Relaxed point defects in Ca5Al2Si2N8 (Pbcn)

Each is one defect in a periodic cell, named by the atoms that it adds and removes. Nearby atoms may have rearranged, and its site needn't be the most stable one. Unless it was free, the lattice is the bulk crystal's, which may come from another functional.

Al in place of one N atom (Al17Ca40N63Si16, charge -1, atomic moments summing to 0.4 μB), loosely relaxed in r2SCAN:
136
Lattice="9.2255 -6.1406 0 9.2255 6.1406 0 0 0 15.4479" pbc="T T T"
N 10.527 -3.151 0.079
N 3.3 -0.087 0.073
N 12.54 -0.079 0.065
N 10.526 2.956 0.063
Si 9.165 -3.641 1.077
Ca 1.304 -0.806 1.133
Ca 10.535 -0.779 1.149
Si 4.646 -0.569 1.102
Si 13.89 -0.579 1.077
Si 9.164 2.462 1.062
Ca 12.514 -3.854 1.197
Ca 12.54 2.296 1.166
N 8.8 -5.278 1.342
N 5.033 -2.196 1.385
N 14.25 -2.213 1.361
N 8.794 0.844 1.395
Ca 16.623 -1.069 1.506
Ca 6.423 -4.113 1.559
Ca 7.39 -1.052 1.583
Ca 6.409 2.011 1.576
N 9.061 3.501 2.434
N 9.059 -2.64 2.492
N 4.722 0.469 2.493
N 13.996 0.462 2.459
N 2.083 -0.905 3.524
N 11.33 -0.841 3.542
N 11.721 -3.918 3.639
Al 12.523 0.537 3.65
N 11.786 2.213 3.613
Al 10.554 3.566 3.624
Ca 9.174 -5.353 3.731
Al 10.552 -2.501 3.676
Al 3.218 0.526 3.695
Ca 4.658 -2.241 3.861
Ca 13.869 -2.224 3.855
N 16.29 -0.943 3.927
Ca 9.259 0.792 3.881
Al 7.889 3.545 3.939
N 6.677 -3.904 4.014
Al 7.872 -2.503 4.028
Al 5.895 0.542 4.04
Al 15.192 0.532 3.993
N 7.082 -0.846 4.059
N 6.641 2.215 4.123
N 9.356 -2.348 5.218
N 4.416 0.414 5.249
N 13.716 0.417 5.219
N 9.35 3.382 5.153
Ca 1.94 -1.281 6.066
Ca 11.096 -0.989 6.107
Ca 11.986 -4.117 6.189
Ca 12.108 1.993 6.165
N 4.284 -2.244 6.349
N 13.479 -2.201 6.331
N 9.704 0.841 6.344
Ca 7.401 4.881 6.321
Al 9.266 -5.531 6.479
Ca 6.132 -3.915 6.523
Ca 7.893 -0.666 6.523
Ca 5.859 2.2 6.607
Si 9.305 2.458 6.624
Si 9.247 -3.306 6.674
Si 4.573 -0.599 6.664
Si 13.772 -0.562 6.663
N 7.904 -2.787 7.701
N 15.119 -0.142 7.703
N 5.916 -0.047 7.664
N 7.941 2.912 7.662
N 10.529 -2.667 7.825
N 3.338 0.026 7.848
N 12.561 0.134 7.809
N 10.535 3.14 7.791
Si 4.676 0.58 8.838
Si 13.931 0.587 8.841
Si 9.183 3.631 8.822
Si 9.175 -2.318 8.892
Ca 12.561 -2.229 8.91
Ca 10.527 0.771 8.897
Ca 12.559 3.818 8.897
Ca 1.387 0.711 9.028
Ca 16.766 1.062 9.107
N 5.011 2.221 9.129
N 14.317 2.207 9.142
Ca 6.424 -1.987 9.328
N 8.794 -0.732 9.323
N 8.821 5.223 9.259
Ca 7.393 1.071 9.368
Ca 6.468 4.132 9.361
N 9.096 -3.471 10.209
N 14.002 -0.437 10.243
N 9.08 2.59 10.225
N 4.804 -0.404 10.26
N 11.799 3.914 11.32
Al 10.576 -3.585 11.411
N 11.795 -2.222 11.357
Al 3.293 -0.542 11.416
Al 12.515 -0.535 11.416
N 2.107 0.867 11.382
N 11.33 0.856 11.36
Al 10.586 2.534 11.389
Ca 9.22 -0.807 11.645
Ca 4.59 2.214 11.588
Ca 13.891 2.215 11.584
Ca 9.153 5.283 11.626
Al 7.9 -3.607 11.754
Al 5.965 -0.535 11.81
Al 15.192 -0.527 11.779
Al 7.908 2.53 11.797
N 6.701 -2.217 11.874
N 7.14 0.87 11.916
N 16.394 0.853 11.866
N 6.722 3.934 11.856
N 9.422 2.64 12.945
N 9.399 -3.501 12.956
N 4.455 -0.465 12.98
N 13.692 -0.45 12.963
Ca 11.061 1.051 13.849
Ca 12.017 4.103 13.844
Ca 12.029 -2.025 13.868
Ca 1.815 1.049 13.866
N 9.663 -0.852 14.079
N 4.179 2.201 14.05
N 13.426 2.208 14.056
N 9.639 5.272 14.083
Ca 5.91 -2.283 14.288
Ca 7.914 0.77 14.3
Ca 17.145 0.802 14.276
Ca 5.911 3.836 14.263
Si 9.289 -2.483 14.356
Si 4.547 0.576 14.365
Si 13.788 0.578 14.354
Si 9.287 3.636 14.352
N 7.923 3.115 15.337
N 7.928 -2.966 15.364
N 5.899 0.103 15.39
N 15.142 0.081 15.357

Al in place of one Ca atom (Al17Ca39N64Si16, charge +1), loosely relaxed in r2SCAN:
136
Lattice="9.2255 -6.1406 0 9.2255 6.1406 0 0 0 15.4479" pbc="T T T"
N 10.496 -3.289 0.138
N 3.316 -0.087 0.079
N 12.551 -0.083 0.087
N 10.525 3.003 0.073
Ca 12.578 -3.836 1.146
Si 4.677 -0.567 1.086
Si 13.915 -0.562 1.092
Si 9.179 2.51 1.092
Ca 10.526 -0.775 1.178
Ca 12.521 2.315 1.166
Si 9.173 -3.657 1.258
Ca 1.318 -0.678 1.313
N 5.05 -2.197 1.395
N 14.304 -2.182 1.393
N 8.812 0.885 1.407
Ca 16.665 -1.043 1.539
Ca 6.404 -4.103 1.579
Ca 7.397 -1.011 1.592
Ca 6.452 2.042 1.593
N 8.817 -5.196 1.978
N 9.087 -2.446 2.485
N 4.8 0.472 2.475
N 14.023 0.457 2.503
N 9.079 3.552 2.481
N 11.868 -3.831 3.569
N 2.262 -0.944 3.565
N 11.342 -0.839 3.617
Al 3.276 0.59 3.638
N 11.751 2.202 3.595
Al 10.581 -2.519 3.67
Al 12.508 0.549 3.666
Al 10.584 3.602 3.652
Ca 13.757 -2.245 3.831
Ca 4.481 -2.095 3.832
Ca 9.275 0.816 3.855
Al 8.465 -5.306 3.957
Al 7.93 -2.461 4.037
Al 15.141 0.53 4.044
Al 5.943 0.584 4.05
Al 7.921 3.635 4.036
N 6.954 -4.057 4.126
N 7.086 -0.847 4.122
N 16.506 -0.742 4.09
N 6.676 2.285 4.122
N 9.396 -2.461 5.233
N 4.434 0.476 5.218
N 13.701 0.473 5.234
N 9.41 3.539 5.216
N 9.413 -5.214 5.734
Ca 1.775 -0.955 6.019
Ca 12.02 -4.08 6.072
Ca 11.041 -1.017 6.125
Ca 12.005 2.056 6.115
N 4.183 -2.188 6.302
N 13.404 -2.188 6.313
N 9.644 0.884 6.311
Si 9.228 -3.656 6.47
Ca 7.917 -0.761 6.547
Ca 5.884 -3.845 6.574
Ca 17.129 -0.79 6.571
Si 4.54 -0.558 6.613
Si 13.775 -0.566 6.635
Ca 5.904 2.303 6.559
Si 9.284 2.51 6.616
N 7.919 -3.231 7.586
N 5.895 -0.077 7.637
N 7.923 3.001 7.628
N 10.494 -3.177 7.724
N 15.13 -0.093 7.651
N 3.288 0.105 7.775
N 12.529 0.093 7.792
N 10.524 3.16 7.785
Si 9.164 -2.578 8.744
Si 4.658 0.585 8.799
Si 13.882 0.577 8.814
Si 9.174 3.666 8.786
Ca 12.523 3.864 8.847
Ca 12.496 -2.306 8.859
Ca 10.525 0.788 8.868
N 8.841 -0.927 9.036
Ca 1.369 0.78 9.003
N 8.839 5.318 9.046
N 5.017 2.217 9.111
N 14.255 2.209 9.104
Ca 6.429 -2.024 9.292
Ca 7.417 1.031 9.301
Ca 16.617 1.033 9.309
Ca 6.418 4.103 9.314
N 9.064 -3.535 10.199
N 4.773 -0.434 10.205
N 13.975 -0.446 10.214
N 9.045 2.672 10.208
N 11.742 -2.23 11.34
N 2.07 0.837 11.346
N 11.254 0.833 11.339
N 11.759 3.916 11.321
Al 10.548 -3.621 11.417
Al 3.281 -0.551 11.398
Al 12.475 -0.542 11.394
Al 10.552 2.535 11.39
Ca 9.224 -0.882 11.58
Ca 4.59 2.228 11.582
Ca 13.822 2.247 11.578
Ca 9.22 5.26 11.586
Al 7.88 -3.613 11.746
N 6.686 -2.226 11.819
Al 5.954 -0.539 11.768
Al 15.147 -0.544 11.766
N 7.18 0.833 11.827
N 16.358 0.844 11.812
Al 7.88 2.534 11.775
N 6.672 3.918 11.834
N 4.452 -0.443 12.948
N 9.362 -3.54 12.965
N 13.656 -0.44 12.957
N 9.388 2.681 12.952
Ca 12.002 -2.031 13.866
Ca 1.817 1.024 13.874
Ca 11.023 1.038 13.865
Ca 12.013 4.122 13.881
N 9.624 -0.939 14.139
Ca 17.068 0.8 14.146
N 4.187 2.21 14.054
N 13.41 2.217 14.053
N 9.575 5.328 14.124
Ca 5.931 -2.295 14.294
Ca 7.927 0.78 14.29
Ca 5.915 3.848 14.28
Si 9.272 -2.586 14.423
Si 4.557 0.577 14.351
Si 13.774 0.586 14.357
Si 9.27 3.674 14.38
N 7.928 -3.142 15.439
N 5.92 0.083 15.354
N 15.15 0.115 15.371
N 7.921 3.153 15.376

Si in place of one N atom (Al16Ca40N63Si17, charge +1), loosely relaxed in r2SCAN:
136
Lattice="9.2255 -6.1406 0 9.2255 6.1406 0 0 0 15.4479" pbc="T T T"
N 10.521 2.968 0.032
N 10.528 -3.151 0.105
N 3.321 -0.096 0.094
N 12.529 -0.071 0.063
Si 9.168 2.471 1.043
Si 9.173 -3.657 1.114
Si 4.679 -0.6 1.099
Si 13.882 -0.583 1.067
Ca 12.538 -3.861 1.174
Ca 1.302 -0.792 1.162
Ca 10.528 -0.78 1.162
Ca 12.532 2.286 1.156
N 8.803 -5.29 1.401
N 5.05 -2.228 1.394
N 14.255 -2.213 1.355
N 8.792 0.854 1.388
Ca 16.626 -1.073 1.491
Ca 6.429 -4.14 1.561
Ca 7.413 -1.071 1.616
Ca 6.418 1.991 1.559
N 9.085 3.518 2.416
N 9.074 -2.659 2.531
N 4.806 0.396 2.512
N 13.965 0.433 2.467
N 11.817 -3.954 3.618
N 2.088 -0.897 3.593
N 11.275 -0.896 3.639
N 11.773 2.182 3.602
Al 10.567 3.558 3.618
Al 10.584 -2.608 3.678
Al 3.293 0.491 3.676
Al 12.487 0.492 3.66
Ca 13.866 -2.269 3.829
Ca 9.107 -5.425 3.856
Ca 4.669 -2.284 3.857
N 16.305 -0.941 3.933
Ca 9.256 0.811 3.864
Al 7.906 3.536 3.913
Al 15.154 0.501 3.984
N 6.688 -3.971 4.076
Al 7.907 -2.601 4.075
Al 5.971 0.492 4.058
N 6.686 2.186 4.116
N 7.179 -0.905 4.164
N 9.364 3.382 5.129
N 13.696 0.398 5.22
N 9.421 -2.862 5.274
N 4.468 0.413 5.251
Ca 1.971 -1.282 6.05
Ca 11.995 -4.13 6.12
Ca 11.036 -1.073 6.118
Ca 12.087 1.97 6.135
N 13.465 -2.226 6.333
N 9.664 0.798 6.319
Ca 7.305 4.861 6.267
N 4.276 -2.241 6.353
Ca 6.037 -3.912 6.551
Ca 7.887 -0.728 6.576
Ca 5.861 2.171 6.581
Si 9.295 2.428 6.568
Si 4.595 -0.599 6.661
Si 13.739 -0.579 6.656
Si 9.229 -5.792 6.861
Si 9.223 -3.523 6.86
N 7.945 2.954 7.61
N 5.941 -0.056 7.679
N 15.094 -0.136 7.696
N 10.553 3.099 7.723
N 7.893 -2.871 7.754
N 3.361 0.065 7.819
N 12.522 0.099 7.793
N 10.521 -2.814 7.885
Si 9.216 3.763 8.625
N 9.052 5.521 8.585
Si 4.701 0.586 8.835
Si 13.894 0.585 8.829
Si 9.176 -2.323 8.937
Ca 12.563 -2.209 8.924
Ca 10.549 0.806 8.861
Ca 12.535 3.856 8.889
Ca 1.59 0.995 9.069
N 5.018 2.231 9.132
N 14.271 2.211 9.124
Ca 16.683 1.133 9.191
N 8.822 -0.716 9.269
Ca 7.43 1.119 9.347
Ca 6.397 -1.983 9.353
Ca 6.425 4.106 9.368
N 13.956 -0.442 10.222
N 9.023 3.008 10.189
N 9.089 -3.446 10.256
N 4.795 -0.398 10.252
N 11.262 0.921 11.279
N 11.783 3.972 11.327
N 11.749 -2.179 11.374
Al 3.306 -0.504 11.432
Al 12.461 -0.484 11.399
N 2.096 0.896 11.411
Al 10.547 2.623 11.356
Al 10.553 -3.555 11.482
Ca 9.211 -0.789 11.638
Ca 4.588 2.251 11.618
Ca 13.825 2.264 11.589
Ca 9.274 5.354 11.62
Al 7.885 -3.593 11.774
Al 5.979 -0.498 11.799
Al 15.147 -0.498 11.765
N 16.415 0.837 11.77
N 7.179 0.909 11.828
Al 7.867 2.621 11.784
N 6.695 -2.195 11.871
N 6.618 3.947 11.857
N 13.642 -0.372 12.936
N 9.392 2.674 12.906
N 9.367 -3.521 12.997
N 4.475 -0.425 12.973
Ca 11.043 1.08 13.829
Ca 12.028 -1.991 13.887
Ca 1.824 1.069 13.917
Ca 12.027 4.137 13.869
N 9.638 5.291 14.047
N 9.662 -0.857 14.078
N 4.18 2.21 14.078
N 13.415 2.241 14.059
Ca 5.927 -2.275 14.298
Ca 7.92 0.778 14.289
Ca 17.146 0.803 14.274
Si 9.281 3.654 14.33
Ca 5.901 3.857 14.273
Si 9.283 -2.484 14.388
Si 4.561 0.584 14.379
Si 13.769 0.609 14.354
N 15.129 0.095 15.349
N 7.922 3.13 15.324
N 7.931 -2.976 15.404
N 5.918 0.084 15.385

Si in place of one N atom (Al16Ca40N63Si17, charge +3), loosely relaxed in r2SCAN:
136
Lattice="9.2255 -6.1406 0 9.2255 6.1406 0 0 0 15.4479" pbc="T T T"
N 12.569 -0.178 0.07
N 10.533 2.901 0.054
Ca 3.76 2.296 0.964
Si 9.008 -3.308 1.073
Ca 10.496 -0.698 1.146
Si 4.66 -0.599 1.074
Si 13.951 -0.568 1.092
Si 9.175 2.461 1.069
Ca 10.699 5.078 1.11
Ca 12.556 2.234 1.156
N 5.07 -2.209 1.448
N 14.442 -2.16 1.419
N 8.792 0.857 1.414
N 8.865 -5.026 1.538
Ca 16.711 -1.036 1.519
Si 10.648 -4.645 1.733
Ca 6.415 -4.09 1.674
Ca 7.29 -0.905 1.679
Ca 6.554 2.05 1.665
N 8.858 -2.361 2.496
N 4.706 0.483 2.46
N 13.989 0.455 2.492
N 9.021 3.487 2.47
N 11.298 -4.088 3.32
Al 10.398 -2.469 3.636
N 2.083 -0.961 3.585
N 11.31 -0.91 3.586
Al 3.162 0.486 3.58
N 11.704 2.162 3.582
Al 12.474 0.504 3.657
Al 10.515 3.549 3.67
Ca 4.524 -2.214 3.872
Ca 14 -2.128 3.884
Ca 9.23 0.834 3.873
Ca 8.981 -5.323 4.052
N 6.693 -3.944 4.143
Al 7.763 -2.461 4.098
N 16.337 -0.844 4.109
Al 15.135 0.546 4.058
Al 5.838 0.59 4.086
N 6.616 2.257 4.137
Al 7.859 3.614 4.054
N 7.015 -0.801 4.21
N 9.321 -2.626 5.215
N 13.642 0.411 5.216
N 4.282 0.483 5.192
N 9.354 3.502 5.215
Ca 1.808 -1.06 6.106
Ca 11.052 -1.062 6.113
Ca 12.006 2.012 6.112
Ca 11.981 -4.132 6.206
N 4.184 -2.194 6.33
N 13.378 -2.223 6.311
N 9.667 0.865 6.324
N 9.644 -5.269 6.356
Ca 5.902 -3.877 6.534
Ca 7.922 -0.728 6.54
Si 9.26 -3.636 6.641
Ca 17.14 -0.816 6.63
Si 13.764 -0.594 6.63
Si 4.516 -0.55 6.606
Ca 5.902 2.314 6.592
Si 9.271 2.491 6.623
N 15.129 -0.105 7.632
N 5.899 -0.045 7.572
N 7.911 -3.167 7.653
N 7.925 2.976 7.652
N 10.505 -2.962 7.794
N 3.319 0.079 7.844
N 12.541 0.079 7.8
N 10.52 3.167 7.769
Si 9.156 -2.491 8.822
Si 4.708 0.56 8.819
Si 13.904 0.571 8.8
Ca 10.526 0.79 8.804
Si 9.177 3.644 8.806
Ca 12.526 3.828 8.842
Ca 12.538 -2.304 8.882
Ca 1.298 0.752 8.894
Ca 6.39 -1.987 9.053
N 8.756 -0.866 9.116
N 5.048 2.193 9.139
N 14.279 2.204 9.106
N 8.792 5.269 9.126
Ca 7.394 1.066 9.333
Ca 16.616 1.055 9.324
Ca 6.445 4.117 9.339
N 9.087 -3.516 10.234
N 4.963 -0.499 10.223
N 14.041 -0.425 10.219
N 9.099 2.616 10.2
N 11.769 -2.224 11.29
N 2.168 0.807 11.325
N 11.377 0.856 11.299
Al 10.611 2.532 11.342
N 11.838 3.898 11.267
Al 10.632 -3.652 11.391
Al 3.4 -0.579 11.351
Al 12.542 -0.574 11.371
Ca 9.369 -0.667 11.451
Ca 13.683 2.093 11.528
Ca 4.646 2.19 11.578
Ca 9.265 5.272 11.575
Al 8.019 -3.639 11.793
Al 15.2 -0.517 11.78
N 7.215 0.917 11.848
Al 7.951 2.576 11.771
Al 6.156 -0.538 11.871
N 16.327 0.942 11.85
N 6.762 3.97 11.858
N 7.335 -2.012 12.524
N 4.587 -0.524 12.894
N 13.683 -0.49 12.945
N 9.478 2.679 12.911
N 9.528 -3.585 13.021
Ca 11.846 -2.067 13.743
Ca 11.994 4.038 13.738
Si 8.705 -2.237 13.803
Ca 11.065 1.04 13.841
Ca 1.846 0.931 13.892
N 9.682 -0.871 14.019
N 4.11 2.126 14.048
N 13.365 2.151 14.035
N 9.604 5.273 14.13
Ca 17.146 0.826 14.236
Ca 5.923 3.844 14.236
Si 4.584 0.481 14.304
Si 13.784 0.53 14.343
Ca 7.915 0.79 14.278
Si 9.281 3.622 14.346
Ca 5.749 -2.314 14.421
N 7.924 -2.879 15.261
N 7.934 3.111 15.335
N 3.405 -0.381 15.351
N 15.171 0.134 15.372
N 5.914 0.161 15.406

Si in place of one N atom (Al16Ca40N63Si17, charge +5), loosely relaxed in r2SCAN:
136
Lattice="9.2255 -6.1406 0 9.2255 6.1406 0 0 0 15.4479" pbc="T T T"
N 3.342 -0.15 0.08
N 10.507 2.921 0.129
Si 10.605 -1.799 0.236
N 12.059 -0.822 0.353
Si 9.216 -3.632 0.848
Si 13.708 -0.764 1.118
Si 4.713 -0.581 1.113
Si 9.081 2.584 1.118
Ca 12.581 -3.874 1.178
Ca 1.305 -0.774 1.178
Ca 12.6 2.442 1.19
N 8.834 -5.159 1.403
N 14.322 -2.295 1.443
N 5.119 -2.212 1.391
N 8.638 0.987 1.487
Ca 6.399 -4.165 1.573
Ca 16.527 -1.057 1.617
Ca 7.521 -1.028 1.583
Ca 6.424 1.98 1.63
N 9.724 -2.193 1.798
Ca 10.69 0.226 1.987
N 13.906 0.384 2.435
N 4.791 0.414 2.518
N 9.006 3.628 2.49
N 11.75 -3.962 3.531
Al 10.663 -2.494 3.546
N 11.644 2.096 3.477
N 2.121 -0.925 3.581
Al 3.263 0.508 3.649
Al 10.532 3.571 3.641
Al 12.589 0.535 3.803
Ca 9.284 -5.341 3.887
Ca 13.831 -2.269 3.909
Ca 4.584 -2.176 3.87
N 11.453 -0.892 3.851
N 6.624 -3.888 3.992
Al 15.178 0.538 4.035
N 16.382 -0.802 4.111
Al 5.908 0.556 4.089
Ca 8.901 0.988 4.113
Al 7.861 3.661 4.066
N 7.159 -0.815 4.169
N 6.708 2.214 4.18
Al 7.702 -2.512 4.313
N 9.38 -2.758 5.03
N 4.409 0.417 5.237
N 9.379 3.468 5.214
N 13.749 0.511 5.268
Ca 12.024 -4.128 6.093
Ca 1.835 -1.079 6.1
Ca 11.017 -1.077 6.146
Ca 11.967 2.016 6.152
N 9.673 -5.32 6.308
N 4.182 -2.227 6.336
N 13.42 -2.208 6.349
N 9.626 0.879 6.413
Si 9.279 -3.692 6.546
Ca 17.138 -0.782 6.575
Si 4.548 -0.593 6.645
Si 13.788 -0.58 6.638
Ca 15.073 2.235 6.561
Ca 5.913 2.289 6.606
Ca 7.933 -0.717 6.659
Si 9.26 2.52 6.67
N 7.911 -3.165 7.535
N 5.92 -0.099 7.637
N 10.488 -2.995 7.728
N 15.136 -0.092 7.661
N 7.913 3.013 7.675
N 12.534 0.1 7.783
N 10.508 3.187 7.805
N 3.343 0.043 7.86
Si 9.137 -2.528 8.75
Ca 12.548 -2.359 8.825
Si 4.716 0.528 8.849
Si 13.889 0.571 8.797
Ca 1.295 0.732 8.802
Ca 10.521 0.798 8.813
Si 9.158 3.669 8.832
Ca 12.505 3.839 8.856
Ca 6.394 -2.015 9.087
N 8.755 -0.901 9.087
N 5.075 2.16 9.149
N 14.26 2.205 9.119
N 8.783 5.294 9.149
Ca 16.593 1.031 9.289
Ca 6.43 4.121 9.311
Ca 7.402 1.071 9.354
N 8.991 -3.543 10.182
N 14.007 -0.432 10.21
N 9.071 2.656 10.245
N 4.957 -0.521 10.285
N 11.655 -2.202 11.171
Al 10.574 -3.688 11.289
Al 12.472 -0.571 11.281
N 2.156 0.795 11.288
N 11.312 0.833 11.319
N 11.787 3.885 11.328
Ca 9.373 -0.775 11.372
Al 3.382 -0.602 11.382
Al 10.566 2.502 11.399
Ca 4.776 2.112 11.545
Ca 13.622 2.122 11.465
Ca 9.393 5.226 11.523
Al 7.949 -3.661 11.779
Al 15.143 -0.541 11.764
Al 7.926 2.585 11.808
Al 6.129 -0.543 11.929
N 7.162 0.931 11.885
N 6.728 3.975 11.892
N 16.103 1.028 11.976
N 7.379 -1.975 12.567
N 9.492 -3.627 12.921
N 13.564 -0.505 12.911
N 4.538 -0.579 12.977
N 9.447 2.577 12.983
Ca 12.021 -2.256 13.494
Si 8.651 -2.388 13.805
Ca 1.858 0.955 13.785
Ca 11.958 4.089 13.826
Ca 11.092 0.953 13.909
N 4.157 2.109 14.002
N 9.694 5.238 14.048
Si 13.976 0.608 14.108
N 13.285 2.11 14.127
Ca 17.148 0.643 14.24
N 9.715 -1.091 14.318
Ca 7.918 0.815 14.31
Ca 5.866 3.772 14.307
Ca 5.778 -2.329 14.421
Si 4.578 0.5 14.361
Si 9.291 3.616 14.363
N 7.918 -3.088 15.232
N 7.903 3.205 15.346
N 14.92 -0.014 15.356
N 5.942 0.071 15.385

Si in place of one N atom (Al16Ca40N63Si17, charge -1), loosely relaxed in r2SCAN:
136
Lattice="9.2255 -6.1406 0 9.2255 6.1406 0 0 0 15.4479" pbc="T T T"
N 10.523 -3.152 0.075
N 3.299 -0.09 0.072
N 12.54 -0.091 0.062
N 10.524 2.955 0.074
Si 9.161 -3.642 1.072
Ca 1.301 -0.801 1.133
Ca 10.531 -0.781 1.142
Si 4.645 -0.57 1.1
Si 13.89 -0.58 1.079
Si 9.162 2.462 1.074
Ca 12.516 -3.848 1.189
Ca 12.54 2.291 1.161
N 8.791 -5.278 1.333
N 5.029 -2.197 1.388
N 14.255 -2.211 1.375
N 8.79 0.843 1.399
Ca 16.621 -1.07 1.518
Ca 6.422 -4.111 1.563
Ca 7.387 -1.054 1.582
Ca 6.41 2.01 1.578
N 9.051 -2.644 2.49
N 4.724 0.468 2.491
N 13.992 0.467 2.459
N 9.054 3.496 2.454
N 2.081 -0.893 3.53
N 11.319 -0.836 3.533
N 11.728 -3.908 3.632
Al 12.512 0.542 3.645
N 11.773 2.218 3.614
Al 10.55 3.582 3.639
Ca 9.17 -5.344 3.728
Al 10.548 -2.498 3.671
Al 3.22 0.536 3.688
Ca 4.631 -2.227 3.855
Ca 13.87 -2.223 3.865
Ca 9.254 0.799 3.87
N 6.676 -3.908 4.039
Al 7.869 -2.503 4.03
N 16.293 -0.924 3.966
Al 5.895 0.543 4.042
Al 15.177 0.537 3.999
Al 7.877 3.556 3.963
N 7.081 -0.845 4.064
N 6.647 2.212 4.123
N 9.356 -2.351 5.214
N 4.411 0.421 5.246
N 13.696 0.42 5.213
N 9.348 3.433 5.181
Ca 1.907 -1.226 6.094
Ca 11.101 -0.981 6.097
Ca 11.987 -4.114 6.187
Ca 12.089 2.001 6.16
N 4.261 -2.237 6.339
N 13.471 -2.2 6.337
N 9.705 0.859 6.334
Ca 7.557 4.987 6.374
Si 9.368 -5.439 6.477
Ca 6.087 -3.877 6.518
Ca 7.899 -0.659 6.524
Ca 5.871 2.224 6.605
Si 9.303 2.473 6.634
Si 9.248 -3.305 6.662
Si 4.566 -0.594 6.658
Si 13.785 -0.562 6.652
N 7.902 -2.812 7.676
N 5.913 -0.052 7.657
N 15.142 -0.115 7.672
N 7.935 2.917 7.666
N 10.524 -2.662 7.798
N 3.332 0.025 7.843
N 12.575 0.132 7.807
N 10.531 3.152 7.805
Si 4.672 0.575 8.832
Si 13.947 0.59 8.832
Si 9.176 -2.333 8.878
Ca 12.557 -2.239 8.899
Ca 10.531 0.762 8.903
Si 9.174 3.606 8.852
Ca 12.567 3.812 8.899
Ca 1.362 0.636 9.03
Ca 16.821 1.048 9.041
N 5.01 2.214 9.125
N 14.325 2.21 9.131
Ca 6.434 -1.997 9.331
N 8.79 -0.749 9.307
N 8.781 5.174 9.318
Ca 7.387 1.058 9.368
Ca 6.463 4.13 9.357
N 9.096 -3.483 10.196
N 14.013 -0.439 10.233
N 9.085 2.535 10.228
N 4.801 -0.413 10.253
N 11.797 -2.226 11.344
N 11.794 3.909 11.316
Al 10.579 -3.594 11.399
Al 3.291 -0.548 11.416
Al 12.523 -0.541 11.408
N 11.339 0.85 11.363
N 2.103 0.858 11.388
Al 10.588 2.523 11.392
Ca 9.219 -0.815 11.639
Ca 4.598 2.211 11.585
Ca 13.9 2.2 11.581
Al 7.898 -3.62 11.746
Ca 9.147 5.287 11.652
Al 5.961 -0.545 11.806
Al 15.199 -0.536 11.776
Al 7.909 2.514 11.798
N 6.697 -2.227 11.865
N 16.394 0.845 11.886
N 7.137 0.856 11.919
N 6.717 3.917 11.856
N 9.401 -3.499 12.946
N 4.454 -0.47 12.978
N 13.695 -0.459 12.959
N 9.421 2.636 12.951
Ca 12.015 4.098 13.843
Ca 12.025 -2.03 13.856
Ca 1.813 1.047 13.865
Ca 11.061 1.044 13.85
N 9.661 -0.855 14.075
N 4.179 2.197 14.051
N 13.422 2.2 14.054
N 9.641 5.267 14.094
Si 9.286 -2.486 14.35
Ca 5.908 -2.29 14.282
Ca 7.915 0.768 14.302
Ca 17.143 0.801 14.28
Ca 5.912 3.833 14.264
Si 4.546 0.572 14.364
Si 13.789 0.569 14.351
Si 9.287 3.632 14.36
N 7.922 3.118 15.348
N 7.924 -2.967 15.359
N 5.899 0.098 15.388
N 15.141 0.078 15.36
